Relaxed structures from a DFT study of interstitial H near the interface of Al2O3 on GaN(0001)

They can include metastable forms and reference structures, such as a clean host or a free molecule. Learned potentials proposed many of the starting structures, and made any amorphous part.

A periodic cell (Al52Ga75H5N75O79, net moment 1 μB), relaxed in HSE06:
286
Lattice="11.4785 0 0 -0.4415 11.47 0 -0.3313 -0.3754 23.6772" pbc="T T T"
N 7.86 5.503 0.041
N 0.792 10.095 0.037
N 8.733 2.459 0.106
N 2.524 4.011 0.068
N 10.952 4.791 0.114
N 6.538 0.176 0.234
N 0.334 1.692 0.184
N 4.746 6.271 0.17
N 1.684 7.075 0.244
N 6.961 8.559 0.152
N 3.904 9.37 0.184
N 10.044 7.837 0.29
N 9.155 10.894 0.28
Ga 5.159 1.488 0.67
Ga 2.16 2.197 0.684
Ga 7.351 3.743 0.671
Ga 4.307 4.474 0.748
Ga 2.545 10.632 0.739
Ga 8.299 0.735 0.849
Ga 10.47 3.013 0.754
Ga 1.224 5.254 0.782
Ga 9.576 6.008 0.8
Ga 6.554 6.755 0.771
Ga 3.48 7.58 0.817
Ga 0.341 8.364 0.832
Ga 5.667 9.833 0.826
Ga 10.965 11.345 0.797
Ga 8.684 9.089 0.882
N 2.127 2.194 2.647
N 5.188 1.447 2.662
N 10.479 2.973 2.698
N 7.39 3.736 2.673
N 4.302 4.496 2.712
N 1.231 5.292 2.719
N 6.53 6.792 2.731
N 2.541 10.625 2.705
N 10.954 11.385 2.74
N 8.286 0.694 2.776
N 9.613 6.019 2.752
N 3.439 7.571 2.754
N 0.351 8.342 2.767
N 8.723 9.097 2.805
N 5.648 9.86 2.762
Ga 3.436 0.938 3.336
Ga 5.635 3.222 3.33
Ga 6.508 0.189 3.366
Ga 0.355 1.714 3.351
Ga 8.718 2.489 3.364
Ga 2.538 3.981 3.35
Ga 10.948 4.75 3.378
Ga 7.84 5.504 3.358
Ga 4.761 6.278 3.355
Ga 1.673 7.057 3.388
Ga 10.058 7.808 3.388
Ga 6.956 8.573 3.403
Ga 3.869 9.363 3.37
Ga 0.795 10.122 3.4
Ga 9.18 10.89 3.397
H 0.798 3.464 4.272
N 6.517 0.186 5.316
N 3.424 0.939 5.299
N 0.343 1.677 5.336
N 8.74 2.474 5.323
N 5.646 3.228 5.293
N 2.557 3.992 5.337
N 7.845 5.522 5.311
N 4.76 6.297 5.31
N 1.664 7.045 5.339
N 10.06 7.814 5.339
N 6.965 8.592 5.346
N 3.866 9.36 5.323
N 0.785 10.105 5.345
N 9.182 10.883 5.345
N 10.931 4.764 5.356
Ga 5.186 1.452 5.946
Ga 7.408 3.741 5.95
Ga 4.331 4.508 5.932
Ga 6.529 6.801 5.949
Ga 8.288 0.685 5.96
Ga 2.108 2.199 5.982
Ga 10.503 2.964 5.985
Ga 1.226 5.269 5.995
Ga 9.599 6.037 5.971
Ga 3.431 7.571 5.95
Ga 0.344 8.322 5.986
Ga 8.742 9.096 5.973
Ga 5.633 9.874 5.957
Ga 2.544 10.632 5.973
Ga 10.945 11.372 6.001
N 8.293 0.673 7.913
N 5.174 1.454 7.894
N 2.097 2.202 7.94
N 10.518 2.955 7.944
N 7.414 3.744 7.9
N 4.316 4.516 7.875
N 9.604 6.027 7.92
N 6.54 6.818 7.894
N 3.426 7.577 7.901
N 0.347 8.315 7.94
N 8.764 9.094 7.923
N 5.631 9.885 7.904
N 2.532 10.632 7.922
N -0.075 -0.096 7.955
N 1.217 5.264 7.963
Ga 8.736 2.457 8.539
Ga 5.636 3.237 8.504
Ga 2.572 3.982 8.543
Ga 4.769 6.305 8.49
Ga 6.977 8.62 8.513
Ga 3.863 9.367 8.537
Ga 6.511 0.206 8.551
Ga 3.423 0.934 8.584
Ga 0.348 1.671 8.629
Ga 10.903 4.753 8.578
Ga 7.84 5.532 8.558
Ga 1.677 7.06 8.576
Ga 10.065 7.793 8.585
Ga 0.791 10.084 8.614
Ga 9.192 10.882 8.579
N 5.631 3.26 10.429
N 4.783 6.324 10.413
N 6.989 8.673 10.445
N 6.487 0.254 10.499
N 3.398 0.931 10.539
N 8.739 2.462 10.475
N 2.6 3.981 10.504
N 7.813 5.538 10.519
N 10.07 7.758 10.539
N 3.852 9.381 10.477
N 9.217 10.891 10.525
N 0.345 1.641 10.626
N 10.875 4.749 10.553
N 1.698 7.034 10.56
N 0.804 10.022 10.579
Ga 7.39 3.724 11.049
Ga 1.223 5.221 11.003
Ga 10.473 2.934 11.141
Ga 4.377 4.561 11.07
Ga 6.513 6.877 11.068
Ga 3.491 7.592 11.082
Ga 8.774 9.114 11.09
Ga 5.631 9.928 11.057
Ga 8.28 0.679 11.166
Ga 5.148 1.526 11.164
Ga 2.122 2.22 11.202
Ga 2.539 10.618 11.208
Ga 9.533 6.026 11.27
Ga 0.339 8.24 11.253
Ga -0.509 11.274 11.294
H 8.319 0.643 12.706
O 1.092 5.036 12.835
O 6.591 7.397 12.83
O 4.799 1.94 12.936
O 7.313 3.377 12.872
O 4.76 4.779 12.92
O 3.89 7.515 12.882
O 9.081 8.969 12.919
O 5.333 10.001 12.873
O 1.837 2.466 13.042
O 10.392 3.01 13.078
O 9.036 6.142 13.132
O -0.242 10.714 13.092
O 2.559 10.842 13.095
O 0.228 7.858 13.162
Al 5.599 3.308 13.743
Al 8.148 7.681 13.661
Al 0.507 3.595 13.786
Al 5.302 8.39 13.802
Al 8.719 2.908 13.884
Al 4.033 6.081 13.912
Al 0.836 6.382 13.939
Al 4.168 10.895 13.937
Al 10.575 9.211 14.066
Al 1.131 11.141 14.309
Al 2.835 2.404 14.528
O 8.653 1.337 14.749
O -0.291 5.24 14.826
O 2.432 6.204 14.753
O 6.972 8.628 14.848
Al 9.336 5.744 14.912
O 5.529 0.476 15.008
O 4.119 3.585 15.002
O 4.258 9.425 14.971
O 5.087 6.87 15.054
O 9.64 7.63 15.102
O 0.418 0.787 15.177
O 3.039 0.753 15.222
O 6.654 2.981 15.221
O 8.968 4.028 15.177
O 0.708 9.629 15.233
O 9.447 10.255 15.212
Al 10.145 0.51 15.366
O 1.35 3.149 15.354
Al 7.021 1.177 15.583
O 7.526 5.949 15.662
Al 7.968 9.644 15.933
Al 6.503 7.331 16.119
Al 7.46 4.227 16.286
Al 4.497 0.844 16.497
Al 2.425 6.495 16.501
O 7.257 11.096 16.545
Al 0.624 1.981 16.635
Al -0.159 5.075 16.628
Al 4.343 3.958 16.729
Al 4.071 9.162 16.659
O 10.326 1.459 16.832
O 2.588 8.22 16.838
O 0.748 6.51 16.883
Al 0.972 9.09 16.885
O 9.731 5.83 16.958
Al 9.614 7.613 17.02
O 7.968 8.283 17.078
O 6.148 1.436 17.198
O 3.815 2.366 17.292
O 5.327 8.059 17.348
O 5.919 4.519 17.369
O 3.228 5.216 17.409
O 10.763 8.902 17.436
O -0.001 3.568 17.507
O 3.976 10.756 17.457
O 8.505 3.826 17.769
Al 9.553 2.461 18.023
Al 7.146 0.362 18.065
O 1.498 1.402 18.124
O 1.546 9.854 18.469
O 8.493 1.183 18.747
Al 9.059 5.361 18.696
Al 3.301 2.328 18.98
O 9.692 7.219 18.997
Al 5.066 7.686 19.063
Al 10.271 9.313 19.115
Al 1.527 -0.019 19.202
Al 5.888 4.645 19.195
O 5.905 10.797 19.244
O -0.636 11.028 19.31
Al 0.307 3.473 19.379
O 2.133 3.683 19.355
O 10.703 4.963 19.45
Al 2.926 5.327 19.372
O 4.645 6.019 19.413
O 3.738 8.817 19.42
O 8.68 10.123 19.365
Al 4.087 10.655 19.354
O 10.553 2.205 19.497
O 1.667 6.648 19.455
O 3.389 0.605 19.596
Al 1.934 8.452 19.649
Al 9.855 0.507 19.679
O 4.804 3.284 19.674
O 7.532 5.208 19.704
Al -0.204 6.67 19.813
O 6.487 8.106 19.943
Al 7.109 9.694 19.871
O 0.106 8.505 20.079
O 1.578 -0.279 21.132
O 6.725 2.102 21.344
O 0.532 3.631 21.305
O 3.046 5.143 21.299
O 3.973 10.623 21.317
O 9.311 0.635 21.409
O 3.4 2.288 21.541
O 5.802 4.782 21.534
O 2.033 8.656 21.467
Al 5.235 2.952 21.557
O 8.956 3.862 21.583
O 10.773 6.322 21.553
O 7.239 9.761 21.639
Al 3.162 0.457 21.669
Al 7.598 5.135 21.651
O 8.015 6.925 21.727
O 4.824 7.647 21.745
O 10.025 9.267 21.744
Al 0.473 9.598 21.765
Al 8.337 2.14 21.899
Al 2.233 3.649 21.854
Al 10.602 4.524 21.908
Al 6.626 8.073 21.891
Al 4.475 5.901 21.986
Al 3.658 9.009 22.006
Al 9.623 7.53 22.142
Al 8.762 10.481 22.139
H -0.021 1.291 22.843
H 6.243 -0.231 22.892
H 1.352 6.738 22.904
N 3.095 0.513 23.642
N 5.255 2.871 23.651

A periodic cell (Al52Ga75H5N75O79, charge -1), relaxed in HSE06:
286
Lattice="11.4785 0 0 -0.4415 11.47 0 -0.3313 -0.3754 23.6772" pbc="T T T"
N 7.867 5.503 0.046
N 0.792 10.108 0.04
N 8.716 2.455 0.089
N 2.523 4.015 0.051
N 10.952 4.793 0.101
N 6.54 0.173 0.235
N 0.333 1.698 0.159
N 4.747 6.268 0.182
N 1.689 7.097 0.222
N 6.966 8.558 0.159
N 3.91 9.372 0.187
N 10.05 7.836 0.297
N 9.162 10.896 0.291
Ga 5.161 1.487 0.674
Ga 2.165 2.192 0.665
Ga 10.457 3.011 0.739
Ga 7.346 3.744 0.68
Ga 2.548 10.637 0.744
Ga 4.289 4.47 0.776
Ga 1.227 5.273 0.766
Ga 9.59 5.999 0.827
Ga 6.559 6.752 0.786
Ga 3.481 7.582 0.827
Ga 0.345 8.375 0.841
Ga 5.671 9.832 0.836
Ga 10.972 11.369 0.826
Ga 8.3 0.735 0.857
Ga 8.692 9.089 0.897
N 2.171 2.156 2.59
N 10.415 2.963 2.649
N 5.202 1.442 2.662
N 7.366 3.739 2.675
N 4.262 4.486 2.731
N 1.242 5.356 2.673
N 6.532 6.786 2.742
N 2.55 10.616 2.707
N 11.406 -0.041 2.761
N 8.282 0.685 2.78
N 9.636 5.999 2.771
N 3.451 7.578 2.76
N 0.351 8.367 2.772
N 8.732 9.098 2.817
N 5.654 9.856 2.769
Ga 3.443 0.935 3.323
Ga 5.61 3.229 3.334
Ga 6.512 0.187 3.371
Ga 0.381 1.831 3.39
Ga 8.702 2.489 3.354
Ga 2.428 3.952 3.388
Ga 11.022 4.678 3.409
Ga 7.858 5.499 3.362
Ga 4.752 6.259 3.36
Ga 1.675 7.075 3.38
Ga 10.067 7.793 3.393
Ga 6.963 8.57 3.409
Ga 3.875 9.361 3.377
Ga 0.788 10.151 3.405
Ga 9.201 10.903 3.402
H 0.796 3.46 4.033
N 6.517 0.187 5.324
N 3.422 0.943 5.296
N 8.745 2.475 5.322
N 5.652 3.228 5.301
N 7.842 5.524 5.321
N 4.764 6.3 5.319
N 1.665 7.042 5.339
N 10.06 7.818 5.349
N 3.867 9.361 5.331
N 0.336 1.645 5.381
N 2.589 4.002 5.379
N 10.914 4.781 5.392
N 6.965 8.593 5.354
N 0.786 10.101 5.354
N 9.179 10.88 5.355
Ga 5.181 1.455 5.944
Ga 7.415 3.74 5.948
Ga 4.337 4.51 5.944
Ga 6.529 6.801 5.95
Ga 3.429 7.567 5.949
Ga 8.293 0.689 5.958
Ga 2.094 2.213 5.972
Ga 10.523 2.967 5.976
Ga 1.225 5.252 5.985
Ga 9.599 6.039 5.978
Ga 0.347 8.317 5.983
Ga 8.743 9.097 5.973
Ga 5.634 9.875 5.959
Ga 2.542 10.639 5.97
Ga 10.945 11.366 6.013
N 8.293 0.674 7.919
N 5.175 1.455 7.899
N 2.099 2.201 7.948
N 7.416 3.743 7.906
N 4.326 4.519 7.895
N 9.6 6.032 7.937
N 6.54 6.819 7.901
N 3.426 7.577 7.907
N 0.348 8.313 7.946
N 8.763 9.095 7.931
N 5.632 9.885 7.911
N 2.533 10.633 7.927
N -0.077 -0.106 7.975
N 10.518 2.954 7.953
N 1.218 5.264 7.973
Ga 6.512 0.207 8.549
Ga 8.739 2.458 8.538
Ga 5.639 3.237 8.507
Ga 2.575 3.982 8.537
Ga 4.77 6.306 8.494
Ga 6.978 8.62 8.514
Ga 3.862 9.368 8.536
Ga 3.422 0.936 8.582
Ga 0.35 1.669 8.623
Ga 10.903 4.753 8.572
Ga 7.84 5.532 8.56
Ga 1.676 7.056 8.574
Ga 10.065 7.795 8.587
Ga 0.793 10.081 8.616
Ga 9.19 10.882 8.582
N 5.632 3.258 10.438
N 4.782 6.325 10.421
N 6.487 0.253 10.502
N 3.399 0.93 10.544
N 8.738 2.461 10.48
N 2.6 3.98 10.509
N 7.811 5.537 10.526
N 10.07 7.76 10.546
N 6.989 8.671 10.45
N 3.852 9.38 10.482
N 9.214 10.89 10.534
N 0.344 1.639 10.632
N 10.873 4.749 10.557
N 1.698 7.033 10.567
N 0.806 10.02 10.586
Ga 1.222 5.219 11.001
Ga 10.473 2.933 11.137
Ga 7.39 3.723 11.052
Ga 4.375 4.56 11.07
Ga 6.513 6.876 11.069
Ga 3.49 7.592 11.083
Ga 8.773 9.114 11.092
Ga 5.631 9.928 11.056
Ga 8.278 0.679 11.167
Ga 5.148 1.525 11.165
Ga 2.122 2.219 11.2
Ga 2.54 10.619 11.209
Ga 9.534 6.025 11.268
Ga 0.34 8.24 11.254
Ga -0.509 11.274 11.292
H 8.311 0.647 12.708
O 1.09 5.032 12.836
O 6.589 7.394 12.835
O 4.805 1.931 12.942
O 7.311 3.38 12.878
O 4.753 4.774 12.927
O 3.887 7.515 12.887
O 9.078 8.967 12.924
O 5.334 10 12.876
O 1.839 2.464 13.046
O 10.39 3.007 13.082
O 9.034 6.141 13.137
O -0.244 10.709 13.093
O 2.559 10.844 13.101
O 0.227 7.856 13.169
Al 5.596 3.304 13.746
Al 8.147 7.678 13.663
Al 0.505 3.59 13.785
Al 5.3 8.387 13.803
Al 8.718 2.907 13.882
Al 4.03 6.08 13.914
Al 0.832 6.378 13.939
Al 4.17 10.894 13.938
Al 10.573 9.209 14.066
Al 1.127 11.144 14.308
Al 2.829 2.404 14.537
O 8.644 1.335 14.746
O -0.295 5.239 14.828
O 2.428 6.202 14.755
Al 9.334 5.743 14.916
O 6.97 8.626 14.851
O 5.52 0.474 15.016
O 4.117 3.576 15.012
O 4.258 9.423 14.973
O 5.085 6.868 15.056
O 9.64 7.63 15.105
O 0.407 0.791 15.164
O 3.028 0.757 15.235
O 6.649 2.979 15.227
O 8.966 4.025 15.179
O 0.706 9.635 15.238
O 9.443 10.253 15.212
Al 10.137 0.509 15.359
O 1.343 3.15 15.357
Al 7.014 1.175 15.586
O 7.522 5.946 15.662
Al 7.967 9.64 15.936
Al 6.502 7.328 16.121
Al 7.459 4.225 16.29
Al 4.489 0.845 16.507
Al 2.418 6.491 16.505
O 7.254 11.094 16.544
Al 0.617 1.971 16.632
Al -0.165 5.065 16.63
Al 4.343 3.953 16.738
Al 4.068 9.157 16.661
O 10.317 1.45 16.827
O 2.581 8.219 16.833
O 0.746 6.493 16.895
Al 0.972 9.101 16.89
O 9.725 5.827 16.954
Al 9.615 7.611 17.024
O 7.967 8.278 17.077
O 6.147 1.432 17.203
O 3.815 2.365 17.312
O 5.327 8.058 17.348
O 5.921 4.517 17.373
O 3.23 5.217 17.408
O 10.764 8.902 17.436
O -0.018 3.554 17.503
O 3.975 10.751 17.457
O 8.505 3.823 17.771
Al 9.562 2.463 18.022
Al 7.149 0.359 18.068
O 1.477 1.382 18.108
O 1.547 9.855 18.47
O 8.495 1.184 18.744
Al 9.059 5.361 18.696
Al 3.337 2.34 19.017
O 9.693 7.221 18.99
Al 5.069 7.687 19.066
Al 10.268 9.308 19.121
Al 1.524 -0.017 19.2
Al 5.897 4.654 19.203
O 5.906 10.794 19.244
O 2.139 3.682 19.344
O -0.639 11.021 19.317
Al 0.31 3.47 19.378
O 10.709 4.965 19.431
Al 2.931 5.329 19.374
O 4.65 6.021 19.404
O 3.736 8.813 19.41
O 8.675 10.12 19.351
Al 4.087 10.651 19.355
O 10.557 2.201 19.498
O 1.672 6.648 19.457
O 3.393 0.604 19.587
Al 9.854 0.504 19.679
O 4.818 3.294 19.68
O 7.537 5.216 19.704
Al 1.933 8.452 19.653
Al -0.203 6.669 19.81
O 6.487 8.109 19.946
Al 7.11 9.696 19.879
O 0.108 8.5 20.075
O 1.582 -0.278 21.124
O 6.717 2.099 21.329
O 0.534 3.641 21.29
O 3.056 5.142 21.291
O 3.976 10.616 21.304
O 9.304 0.629 21.404
O 3.396 2.29 21.513
O 5.807 4.789 21.536
O 10.765 6.32 21.541
O 2.034 8.662 21.468
Al 5.238 2.958 21.578
O 8.953 3.858 21.572
O 7.246 9.761 21.643
Al 3.167 0.454 21.666
Al 7.603 5.139 21.67
O 8.018 6.929 21.728
O 4.824 7.645 21.746
O 10.027 9.266 21.74
Al 0.474 9.607 21.778
Al 8.326 2.136 21.894
Al 2.233 3.654 21.853
Al 10.599 4.522 21.91
Al 6.629 8.074 21.904
Al 4.476 5.899 22.005
Al 3.66 9.009 22.015
Al 9.627 7.528 22.153
Al 8.769 10.483 22.154
H -0.028 1.281 22.819
H 6.247 -0.237 22.895
H 1.366 6.785 22.884
N 3.108 0.507 23.618
N 5.246 2.876 23.649
